Relaxed structures from a DFT study of a Ge dangling bond (backed by three O) near the interface of nitrided GeO2 on Ge(001)

They can include metastable forms and reference structures, such as a clean host or a free molecule. Learned potentials proposed many of the starting structures, and made any amorphous part.

A periodic cell (Ge125H3N8O56, charge -1), relaxed in r2SCAN:
192
Lattice="11.3532 0 0 0 11.3532 0 0.4159 -0.037 28.0251" pbc="T T T"
O 5.505 0.078 0.168
O 5.641 5.469 0.185
O 0.11 6.249 0.206
Ge 6.941 6.556 0.771
Ge 4.521 10.059 0.751
Ge 1.187 0.941 0.852
Ge 10.646 10.6 0.944
Ge 9.553 3.573 1.023
Ge 4.452 4.401 0.988
Ge 1.503 7.087 1.011
Ge 7.701 1.938 1.177
Ge 5.885 8.463 2.052
Ge 0.161 2.74 2.2
Ge 8.623 5.531 2.225
Ge 0.169 8.697 2.24
Ge 2.954 11.267 2.233
Ge 8.792 0.078 2.307
Ge 5.806 2.855 2.359
Ge 2.937 5.676 2.38
Ge 10.068 7.104 3.533
Ge 7.317 9.875 3.541
Ge 4.379 1.357 3.649
Ge 4.436 7.158 3.645
Ge 1.536 4.174 3.669
Ge 10.147 1.439 3.806
Ge 7.215 4.272 3.798
Ge 1.61 9.92 3.779
Ge 0.124 5.666 5.017
Ge 8.681 8.482 5.04
Ge 5.864 11.285 5.006
Ge 2.973 2.78 5.096
Ge 5.815 5.737 5.13
Ge 3.037 8.501 5.139
Ge 0.194 -0.002 5.175
Ge 8.675 2.847 5.162
Ge 7.254 1.362 6.489
Ge 4.395 4.245 6.49
Ge 10.094 4.289 6.531
Ge 1.582 7.036 6.482
Ge 7.261 7.128 6.531
Ge 4.461 9.929 6.521
Ge 10.1 9.895 6.506
Ge 1.589 1.409 6.585
Ge 5.831 2.809 7.886
Ge 2.99 5.641 7.943
Ge 8.679 5.701 7.932
Ge 0.178 8.471 7.903
Ge 3.03 11.331 7.943
Ge 8.682 11.324 7.929
Ge 0.155 2.853 7.959
Ge 5.848 8.519 7.971
Ge 4.431 1.405 9.342
Ge 7.246 4.255 9.298
Ge 1.613 9.874 9.336
Ge 10.085 1.414 9.375
Ge 1.584 4.238 9.388
Ge 4.415 7.072 9.379
Ge 10.113 7.094 9.352
Ge 7.28 9.93 9.375
Ge 0.188 11.293 10.734
Ge 5.851 0.004 10.758
Ge 3.015 2.796 10.774
Ge 8.637 2.881 10.758
Ge 5.855 5.637 10.774
Ge 0.173 5.687 10.773
Ge 3.008 8.487 10.83
Ge 8.698 8.5 10.773
Ge 1.619 1.325 12.165
Ge 7.196 1.476 12.171
Ge 4.437 4.204 12.194
Ge 10.064 4.319 12.174
Ge 7.29 7.072 12.191
Ge 4.486 9.928 12.21
Ge 10.132 9.892 12.188
Ge 1.571 7.055 12.256
Ge 11.472 2.781 13.424
Ge 8.675 0.054 13.451
Ge 3.031 5.588 13.607
Ge 5.908 8.488 13.627
Ge 5.774 2.803 13.72
Ge 8.699 5.748 13.702
Ge 11.478 8.451 13.697
Ge 3.089 11.328 13.658
Ge 10.05 1.449 14.878
Ge 1.521 4.084 14.866
Ge 7.357 10.029 14.931
Ge 7.289 4.232 15.025
Ge 4.463 7.039 14.998
Ge 1.649 9.88 15.001
Ge 4.393 1.362 15.273
Ge 9.991 7.205 15.312
Ge 11.569 0.08 16.168
Ge 0.34 5.683 16.251
Ge 8.724 2.839 16.376
Ge 6.022 5.795 16.412
Ge 2.769 8.128 16.359
Ge 2.524 2.538 16.525
Ge 9.047 9.265 16.54
Ge 5.99 11.27 16.539
O 1.704 6.745 16.553
O 7.192 7.064 16.889
N 1.221 1.323 17.204
H 9.669 3.692 17.215
N 10.462 10.309 17.185
O 4.953 10.135 17.439
Ge 7.254 1.576 17.848
O 11.539 4.748 17.783
O 5.718 2.491 18.036
N 2.963 3.619 18.01
O 5.377 5.265 17.973
O 3.181 8.218 18.065
N 8.095 9.379 18.142
Ge 7.32 7.777 18.517
Ge 4.7 3.782 18.61
Ge 4.554 9.021 18.741
Ge 11.077 9.633 18.801
O 1.363 10.249 18.808
Ge 1.548 0.642 18.861
Ge 1.557 4.452 18.861
O 11.213 7.888 18.861
O 5.727 7.823 19.193
O 3.211 0.949 19.269
N 8.219 1.127 19.381
O 8.391 6.754 19.394
O 1.889 6.002 19.584
Ge 8.384 10.588 19.599
O 8.571 4 19.843
O 0.416 0.961 20.146
O 10.028 10.185 20.093
Ge 0.49 6.889 20.166
O 1.003 3.584 20.262
O 4.103 9.721 20.258
O 4.815 3.823 20.357
Ge 3.94 0.039 20.592
Ge 8.868 5.583 20.569
O 7.077 10.094 20.575
Ge 8.462 2.44 20.693
O 5.408 0.943 20.779
O 10.585 5.85 20.816
Ge 11.639 2.33 21.211
Ge 5.4 2.564 21.441
O 1.16 7.873 21.431
O 9.947 2.408 21.652
O 7.102 2.729 21.816
O 2.897 0.131 21.975
O 8.007 5.705 22.084
Ge 6.888 10.024 22.422
O 8.122 8.581 22.455
O 1.238 2.265 22.695
O 4.219 2.599 22.757
O 5.69 7.202 22.942
O 8.238 11.304 22.89
Ge 2.813 1.548 22.995
Ge 7.457 7.111 23.001
Ge 1.505 7.447 23.083
O 1.616 5.669 23.286
O 3.056 8.115 23.544
O 11.525 8.267 23.886
Ge 4.496 7.328 24.187
Ge 8.535 0.042 24.583
O 2.992 0.898 24.602
O 4.167 5.653 24.626
Ge 2.5 5.16 24.748
O 7.76 6.895 24.705
O 9.363 1.538 25.062
H 7.197 4.079 25.119
Ge 11.032 9.385 25.135
O 9.376 9.928 25.147
O 0.479 10.958 25.144
O 2.575 3.484 25.259
O 6.944 -0.022 25.412
N 8.099 4.199 25.562
O 10.342 5.863 25.68
O 4.926 8.184 25.668
Ge 2.042 0.015 25.78
Ge 8.591 5.901 25.837
O 1.785 6.291 25.868
O 5.033 1.961 26.18
O 2.619 9.77 26.158
Ge 8.886 2.735 26.261
Ge 3.413 2.565 26.554
Ge 11.589 6.678 26.557
O 11.304 8.413 26.589
Ge 6.357 0.938 26.744
Ge 3.901 8.853 26.93
N 2.239 1.236 27.132
O 10.208 3.376 27.26
O 8.324 6.785 27.346
N 7.751 1.873 27.399
H 10.472 10.311 27.594
O 3.664 3.713 27.865
O 3.143 7.561 27.864

A periodic cell (Ge125H3N8O56, net moment 1 μB), relaxed in r2SCAN:
192
Lattice="11.3532 0 0 0 11.3532 0 0.4159 -0.037 28.0251" pbc="T T T"
O 5.506 0.061 0.164
O 5.663 5.473 0.181
O 0.143 6.201 0.193
Ge 6.949 6.564 0.79
Ge 4.513 10.059 0.778
Ge 1.19 0.957 0.858
Ge 10.654 10.605 0.946
Ge 4.466 4.41 0.986
Ge 1.507 7.076 1.014
Ge 9.557 3.579 1.052
Ge 7.708 1.934 1.198
Ge 5.886 8.466 2.066
Ge 0.164 2.744 2.218
Ge 8.623 5.537 2.244
Ge 0.169 8.692 2.235
Ge 2.949 11.28 2.245
Ge 8.8 0.073 2.316
Ge 5.806 2.857 2.362
Ge 2.947 5.676 2.383
Ge 10.07 7.109 3.54
Ge 7.318 9.879 3.55
Ge 4.379 1.364 3.656
Ge 1.542 4.179 3.676
Ge 4.438 7.158 3.654
Ge 10.149 1.437 3.817
Ge 7.213 4.271 3.806
Ge 1.607 9.917 3.777
Ge 0.125 5.67 5.02
Ge 8.68 8.484 5.045
Ge 5.863 11.289 5.009
Ge 2.973 2.784 5.102
Ge 5.813 5.736 5.137
Ge 3.035 8.502 5.141
Ge 0.194 -0.007 5.179
Ge 8.674 2.846 5.166
Ge 7.25 1.364 6.492
Ge 4.392 4.247 6.496
Ge 10.092 4.291 6.529
Ge 1.579 7.04 6.483
Ge 7.259 7.129 6.532
Ge 4.458 9.931 6.521
Ge 10.097 9.897 6.511
Ge 1.586 1.409 6.585
Ge 5.826 2.809 7.886
Ge 2.984 5.644 7.942
Ge 8.676 5.702 7.931
Ge 0.174 8.472 7.903
Ge 3.026 11.331 7.942
Ge 8.676 11.325 7.929
Ge 0.151 2.853 7.955
Ge 5.843 8.52 7.969
Ge 4.424 1.406 9.34
Ge 7.24 4.256 9.294
Ge 1.606 9.876 9.334
Ge 10.078 1.417 9.371
Ge 1.577 4.239 9.383
Ge 4.408 7.074 9.375
Ge 10.108 7.095 9.35
Ge 7.273 9.932 9.37
Ge 0.178 11.295 10.727
Ge 5.842 0.002 10.752
Ge 3.006 2.798 10.767
Ge 8.63 2.883 10.752
Ge 5.846 5.638 10.765
Ge 0.167 5.687 10.769
Ge 2.999 8.488 10.824
Ge 8.69 8.502 10.766
Ge 1.607 1.328 12.155
Ge 7.186 1.477 12.16
Ge 4.427 4.206 12.184
Ge 10.055 4.321 12.167
Ge 7.279 7.074 12.178
Ge 4.474 9.928 12.204
Ge 10.121 9.896 12.179
Ge 1.563 7.056 12.25
Ge 8.663 0.057 13.441
Ge 11.461 2.784 13.416
Ge 3.024 5.589 13.602
Ge 5.894 8.482 13.615
Ge 3.071 11.328 13.643
Ge 5.761 2.803 13.703
Ge 8.686 5.754 13.687
Ge 11.467 8.455 13.685
Ge 10.037 1.452 14.867
Ge 1.509 4.089 14.857
Ge 7.341 10.025 14.912
Ge 7.273 4.237 15.003
Ge 4.453 7.039 14.998
Ge 1.634 9.881 14.992
Ge 4.371 1.367 15.249
Ge 9.983 7.203 15.295
Ge 11.554 0.082 16.157
Ge 0.328 5.686 16.242
Ge 2.75 8.126 16.348
Ge 8.716 2.858 16.353
Ge 6.01 5.782 16.408
Ge 2.51 2.543 16.511
Ge 9.04 9.263 16.513
Ge 5.961 11.269 16.502
O 1.684 6.75 16.569
O 7.211 7.024 16.904
N 1.21 1.324 17.195
H 9.648 3.7 17.216
N 10.444 10.312 17.187
O 4.933 10.176 17.468
Ge 7.227 1.583 17.785
O 11.52 4.761 17.781
N 2.947 3.618 18.006
O 5.387 5.246 17.98
O 5.687 2.455 18.062
O 3.165 8.218 18.058
N 8.057 9.388 18.114
Ge 7.305 7.773 18.505
Ge 4.684 3.771 18.605
Ge 4.53 9.026 18.73
Ge 1.539 0.644 18.845
Ge 11.092 9.619 18.783
O 1.371 10.246 18.804
Ge 1.54 4.452 18.851
O 11.198 7.876 18.861
O 5.721 7.848 19.194
O 3.196 0.959 19.283
N 8.183 1.122 19.337
O 8.371 6.835 19.48
Ge 8.415 10.613 19.498
O 1.873 5.992 19.601
O 8.539 4.016 19.819
O 0.408 0.948 20.137
O 10.022 10.181 20.065
O 0.952 3.588 20.242
Ge 0.473 6.88 20.17
O 4.116 9.708 20.271
O 4.8 3.789 20.355
Ge 3.897 0.022 20.594
Ge 8.444 2.443 20.646
Ge 8.85 5.585 20.565
O 7.196 10.075 20.621
O 5.393 0.869 20.845
O 10.557 5.857 20.841
Ge 11.621 2.322 21.191
Ge 5.383 2.525 21.428
O 1.13 7.888 21.424
O 9.919 2.386 21.614
O 7.094 2.684 21.785
O 2.865 0.109 21.986
O 7.953 5.67 22.079
Ge 7.315 9.951 22.371
O 8.295 8.466 22.528
O 1.214 2.263 22.68
O 4.202 2.581 22.744
Ge 2.787 1.543 22.988
Ge 7.455 7.037 23.049
O 5.739 7.447 22.961
O 8.341 11.289 22.976
Ge 1.51 7.465 23.068
O 1.651 5.689 23.25
O 3.058 8.162 23.508
O 11.537 8.282 23.891
Ge 4.489 7.397 24.183
O 4.208 5.698 24.541
O 2.975 0.898 24.595
Ge 8.591 0.032 24.715
Ge 2.544 5.173 24.705
O 7.711 6.837 24.744
O 9.407 1.536 25.101
O 2.636 3.501 25.219
Ge 11.075 9.368 25.176
O 9.395 9.883 25.182
O 0.464 10.966 25.175
H 7.155 4.076 25.271
O 6.957 -0.022 25.411
N 8.113 4.186 25.578
O 10.351 5.873 25.663
O 4.91 8.233 25.669
Ge 2.037 0.035 25.796
O 1.809 6.288 25.827
Ge 8.608 5.884 25.882
O 5.043 1.949 26.163
O 2.609 9.786 26.162
Ge 8.903 2.738 26.303
Ge 3.429 2.579 26.546
Ge 11.622 6.645 26.555
O 11.342 8.385 26.612
Ge 6.355 0.937 26.76
Ge 3.883 8.87 26.955
N 2.241 1.266 27.131
O 10.225 3.384 27.283
N 7.768 1.846 27.409
O 8.345 6.796 27.363
H 10.482 10.317 27.594
O 3.693 3.741 27.834
O 3.122 7.549 27.837

A periodic cell (Ge125H3N8O56, charge +1), relaxed in r2SCAN:
192
Lattice="11.3532 0 0 0 11.3532 0 0.4159 -0.037 28.0251" pbc="T T T"
O 5.605 11.339 0.03
O 5.705 5.475 0.166
O 0.251 6.127 0.166
Ge 4.565 10.06 0.721
Ge 7.006 6.547 0.77
Ge 1.236 0.968 0.873
Ge 10.693 10.605 0.945
Ge 9.579 3.552 0.984
Ge 4.517 4.406 0.969
Ge 1.56 7.055 1.013
Ge 7.729 1.905 1.107
Ge 5.922 8.462 2.031
Ge 0.176 2.75 2.202
Ge 8.665 5.51 2.224
Ge 0.198 8.674 2.212
Ge 3.005 11.275 2.222
Ge 8.82 0.075 2.292
Ge 5.85 2.837 2.319
Ge 2.993 5.661 2.38
Ge 10.094 7.1 3.527
Ge 7.336 9.88 3.531
Ge 4.412 1.367 3.64
Ge 4.475 7.157 3.635
Ge 1.56 4.182 3.667
Ge 1.639 9.909 3.746
Ge 10.159 1.441 3.798
Ge 7.243 4.25 3.778
Ge 0.147 5.674 5.017
Ge 8.695 8.48 5.029
Ge 5.882 11.288 5.003
Ge 2.991 2.78 5.088
Ge 5.841 5.722 5.111
Ge 3.056 8.498 5.12
Ge 0.212 11.34 5.149
Ge 8.691 2.842 5.16
Ge 7.26 1.37 6.489
Ge 4.406 4.251 6.483
Ge 10.104 4.294 6.521
Ge 1.595 7.055 6.48
Ge 7.273 7.12 6.518
Ge 4.461 9.931 6.51
Ge 10.107 9.901 6.496
Ge 1.594 1.403 6.568
Ge 0.154 2.849 7.942
Ge 5.832 2.815 7.886
Ge 2.995 5.65 7.933
Ge 8.686 5.7 7.931
Ge 0.18 8.485 7.904
Ge 5.843 8.51 7.948
Ge 3.027 11.33 7.938
Ge 8.681 11.329 7.922
Ge 4.418 1.412 9.335
Ge 7.248 4.258 9.305
Ge 10.11 7.105 9.349
Ge 7.252 9.937 9.345
Ge 10.074 1.426 9.373
Ge 1.573 4.248 9.363
Ge 4.415 7.074 9.38
Ge 1.597 9.897 9.352
Ge 5.823 -0.004 10.749
Ge 8.668 8.523 10.738
Ge 2.996 2.816 10.751
Ge 8.624 2.878 10.776
Ge 5.859 5.643 10.782
Ge 0.159 5.679 10.764
Ge 2.991 8.487 10.824
Ge 0.167 11.33 10.755
Ge 1.586 1.403 12.176
Ge 7.167 1.452 12.174
Ge 4.427 4.193 12.183
Ge 10.045 4.333 12.191
Ge 1.555 7.045 12.244
Ge 7.286 7.109 12.183
Ge 4.437 9.945 12.216
Ge 10.066 9.922 12.166
Ge 8.635 0.068 13.504
Ge 11.462 2.849 13.5
Ge 3 -0.004 13.64
Ge 3.039 5.583 13.603
Ge 11.398 8.45 13.614
Ge 5.872 8.501 13.615
Ge 5.725 2.753 13.716
Ge 8.687 5.788 13.701
Ge 10.027 1.473 14.925
Ge 7.229 4.249 14.941
Ge 1.481 9.916 14.902
Ge 1.53 4.168 14.96
Ge 4.453 7.047 15
Ge 7.322 9.986 14.98
Ge 4.254 1.353 15.306
Ge 10.032 7.222 15.323
Ge 2.75 8.298 16.184
Ge 11.446 0.036 16.267
Ge 8.794 3.05 16.316
Ge 5.975 5.732 16.405
Ge 0.493 5.884 16.366
Ge 6.049 0.086 16.475
Ge 2.413 2.514 16.614
Ge 9.02 9.214 16.589
O 1.742 7.039 16.935
O 7.339 6.776 16.971
H 9.706 3.957 17.127
N 1.158 1.233 17.272
O 3.489 9.36 17.433
N 10.304 10.347 17.366
Ge 7.249 1.837 17.663
O 11.538 4.856 17.815
O 5.592 2.497 17.903
O 5.269 5.251 17.961
N 2.867 3.581 18.111
N 8.124 9.185 18.247
O 5.782 10.629 18.295
Ge 7.24 7.607 18.514
Ge 4.625 3.762 18.608
Ge 4.625 9.258 18.716
O 5.529 7.805 18.842
Ge 1.417 0.511 18.92
Ge 1.483 4.457 18.951
O 10.891 7.85 19.026
Ge 10.799 9.608 19.024
O 1.13 10.13 19.014
Ge 7.469 10.66 19.21
O 3.08 0.801 19.344
N 7.9 1.107 19.272
O 1.765 6.013 19.704
O 8.336 3.932 19.848
O 7.946 6.761 19.819
O 11.581 0.94 20.122
O 0.865 3.56 20.299
O 4.855 3.725 20.341
Ge 0.306 6.837 20.251
O 4.008 9.595 20.295
O 9.867 10.13 20.454
Ge 8.277 2.348 20.664
Ge 8.698 5.457 20.671
Ge 3.762 11.261 20.698
O 10.421 5.713 20.804
O 7.164 9.962 20.778
O 5.263 0.759 20.89
Ge 11.482 2.289 21.206
Ge 5.275 2.426 21.444
O 0.943 7.868 21.491
O 9.772 2.354 21.592
Ge 8.666 9.799 21.711
O 6.98 2.53 21.86
O 2.699 0.022 22.051
O 7.928 5.548 22.248
O 8.727 8.215 22.395
O 1.053 2.188 22.702
O 4.02 2.557 22.669
O 8.686 11.12 22.853
Ge 2.64 1.504 23.003
O 5.908 7.62 22.966
Ge 7.571 7.066 23.064
Ge 1.55 7.474 23.08
O 1.7 5.7 23.244
O 3.143 8.167 23.351
O 11.652 8.335 23.962
Ge 4.572 7.457 24.1
O 4.301 5.742 24.416
O 2.917 0.918 24.607
Ge 8.67 11.306 24.616
Ge 2.648 5.205 24.677
O 7.873 6.934 24.755
O 9.424 1.503 24.974
H 7.329 4.09 25.006
O 7.005 -0.009 25.22
O 2.717 3.537 25.202
O 9.426 9.82 25.192
Ge 11.124 9.357 25.268
O 0.441 10.985 25.293
N 8.214 4.186 25.487
O 10.465 5.857 25.636
O 4.92 8.248 25.626
Ge 2.041 0.038 25.844
Ge 8.717 5.873 25.848
O 1.923 6.352 25.784
O 5.07 1.891 26.085
O 2.622 9.774 26.131
Ge 8.956 2.704 26.203
Ge 3.489 2.572 26.517
Ge 11.726 6.62 26.546
Ge 6.416 0.892 26.631
O 11.39 8.349 26.681
Ge 3.902 8.862 26.927
N 2.296 1.279 27.15
O 10.26 3.349 27.216
N 7.818 1.804 27.307
O 8.447 6.721 27.363
H 10.506 10.341 27.595
O 3.775 3.735 27.796
O 3.175 7.551 27.847

A periodic cell (Ge125H3N8O56, charge +1), relaxed in HSE06:
192
Lattice="11.3532 0 0 0 11.3532 0 0.4159 -0.037 28.0251" pbc="T T T"
O 5.64 11.324 0.03
O 5.708 5.489 0.198
O 0.26 6.16 0.186
Ge 4.593 10.066 0.734
Ge 7.017 6.554 0.773
Ge 1.252 0.971 0.875
Ge 9.588 3.545 0.998
Ge 4.535 4.411 0.993
Ge 1.568 7.076 1.032
Ge 10.711 10.607 0.962
Ge 7.733 1.908 1.112
Ge 5.939 8.462 2.043
Ge 0.19 2.746 2.21
Ge 8.681 5.514 2.222
Ge 0.21 8.683 2.241
Ge 3.025 11.282 2.225
Ge 8.829 0.079 2.295
Ge 5.867 2.846 2.339
Ge 3.003 5.67 2.387
Ge 10.102 7.105 3.537
Ge 7.35 9.883 3.537
Ge 4.488 7.163 3.644
Ge 4.423 1.375 3.65
Ge 1.569 4.188 3.67
Ge 10.169 1.444 3.802
Ge 7.263 4.261 3.786
Ge 1.66 9.921 3.758
Ge 0.156 5.679 5.022
Ge 8.705 8.485 5.037
Ge 5.894 11.292 5.006
Ge 3 2.788 5.093
Ge 5.853 5.727 5.117
Ge 3.072 8.504 5.128
Ge 0.224 -0.006 5.154
Ge 8.706 2.849 5.165
Ge 7.272 1.376 6.489
Ge 4.417 4.257 6.486
Ge 10.117 4.3 6.527
Ge 1.606 7.06 6.481
Ge 7.281 7.126 6.524
Ge 4.475 9.937 6.516
Ge 10.119 9.906 6.5
Ge 1.603 1.412 6.573
Ge 5.842 2.82 7.886
Ge 0.164 2.855 7.947
Ge 3.005 5.656 7.936
Ge 8.696 5.705 7.932
Ge 0.192 8.489 7.905
Ge 3.036 11.334 7.939
Ge 8.692 11.336 7.923
Ge 5.853 8.515 7.955
Ge 4.428 1.417 9.333
Ge 7.257 4.263 9.304
Ge 10.118 7.11 9.348
Ge 7.264 9.944 9.349
Ge 10.082 1.433 9.376
Ge 1.583 4.254 9.366
Ge 4.422 7.079 9.383
Ge 1.606 9.902 9.352
Ge 5.831 0.004 10.749
Ge 3.005 2.817 10.749
Ge 8.681 8.529 10.739
Ge 8.63 2.884 10.779
Ge 5.869 5.647 10.781
Ge 0.162 5.682 10.764
Ge 2.998 8.492 10.825
Ge 0.176 11.336 10.752
Ge 1.593 1.407 12.175
Ge 7.171 1.459 12.178
Ge 4.44 4.191 12.177
Ge 10.049 4.337 12.193
Ge 1.557 7.049 12.24
Ge 7.295 7.115 12.178
Ge 10.077 9.931 12.165
Ge 4.445 9.952 12.212
Ge 8.642 0.072 13.503
Ge 11.464 2.847 13.498
Ge 3.007 0.001 13.637
Ge 3.039 5.576 13.582
Ge 5.88 8.508 13.605
Ge 11.41 8.462 13.611
Ge 5.729 2.757 13.724
Ge 8.69 5.792 13.699
Ge 10.033 1.471 14.929
Ge 7.233 4.257 14.948
Ge 1.496 9.923 14.91
Ge 1.537 4.166 14.951
Ge 4.447 7.048 14.962
Ge 7.324 9.993 14.977
Ge 4.252 1.357 15.309
Ge 10.036 7.234 15.303
Ge 2.771 8.296 16.179
Ge 11.45 0.028 16.275
Ge 8.798 3.05 16.317
Ge 0.505 5.905 16.326
Ge 5.952 5.747 16.382
Ge 6.044 0.082 16.48
Ge 2.403 2.504 16.62
Ge 9.022 9.215 16.58
O 7.276 6.833 16.934
O 1.754 7.042 16.907
H 9.711 3.945 17.141
N 1.161 1.218 17.282
O 3.552 9.295 17.442
N 10.315 10.324 17.356
Ge 7.24 1.841 17.658
O 11.541 4.889 17.762
O 5.605 2.546 17.877
O 5.197 5.273 17.914
N 2.846 3.556 18.127
N 8.135 9.188 18.237
O 5.8 10.605 18.289
Ge 7.26 7.609 18.502
Ge 4.607 3.778 18.591
Ge 4.655 9.236 18.746
Ge 1.446 0.476 18.912
Ge 1.44 4.438 18.916
O 5.584 7.811 18.95
Ge 10.814 9.587 19.01
O 1.141 10.103 18.955
O 10.925 7.838 19.05
Ge 7.484 10.661 19.191
O 3.112 0.753 19.313
N 7.898 1.109 19.256
O 1.742 5.946 19.738
O 8.068 6.699 19.687
O 8.409 3.916 19.87
O 0.602 3.506 20.103
O 0.356 0.842 20.214
O 4.862 3.728 20.317
Ge 0.322 6.829 20.281
O 4.029 9.606 20.308
O 9.877 10.118 20.43
Ge 8.298 2.33 20.653
Ge 8.73 5.455 20.67
Ge 3.789 11.271 20.696
O 7.193 9.996 20.769
O 5.272 0.789 20.876
O 10.428 5.759 20.897
Ge 11.486 2.253 21.18
Ge 5.296 2.449 21.432
O 1.007 7.856 21.492
O 9.783 2.236 21.576
Ge 8.686 9.813 21.699
O 6.997 2.541 21.832
O 2.746 0.057 22.056
O 7.879 5.579 22.196
O 8.719 8.222 22.356
O 1.126 2.286 22.627
O 4.057 2.576 22.664
O 8.704 11.101 22.867
Ge 2.669 1.539 22.99
O 5.927 7.641 22.998
Ge 7.582 7.081 23.053
Ge 1.583 7.486 23.091
O 1.734 5.721 23.276
O 3.167 8.176 23.38
O 11.683 8.353 23.959
Ge 4.595 7.476 24.125
O 4.321 5.767 24.437
O 2.89 0.969 24.601
Ge 8.684 11.306 24.623
Ge 2.677 5.222 24.702
O 7.935 6.93 24.725
O 9.425 1.502 24.993
H 7.371 4.097 24.98
O 7.028 -0.007 25.236
O 2.76 3.564 25.236
O 9.456 9.834 25.199
Ge 11.146 9.365 25.264
O 0.467 10.984 25.303
N 8.232 4.193 25.498
O 10.48 5.867 25.674
O 4.934 8.254 25.653
Ge 2.058 0.064 25.842
O 1.936 6.341 25.813
Ge 8.735 5.879 25.851
O 5.065 1.856 26.101
O 2.687 9.826 26.119
Ge 8.963 2.708 26.214
Ge 3.507 2.575 26.536
Ge 6.431 0.89 26.64
Ge 11.745 6.632 26.564
O 11.421 8.359 26.667
Ge 3.919 8.886 26.941
N 2.301 1.294 27.155
O 10.257 3.345 27.233
N 7.817 1.822 27.315
O 8.42 6.731 27.349
H 10.53 10.315 27.614
O 3.816 3.705 27.828
O 3.15 7.608 27.861
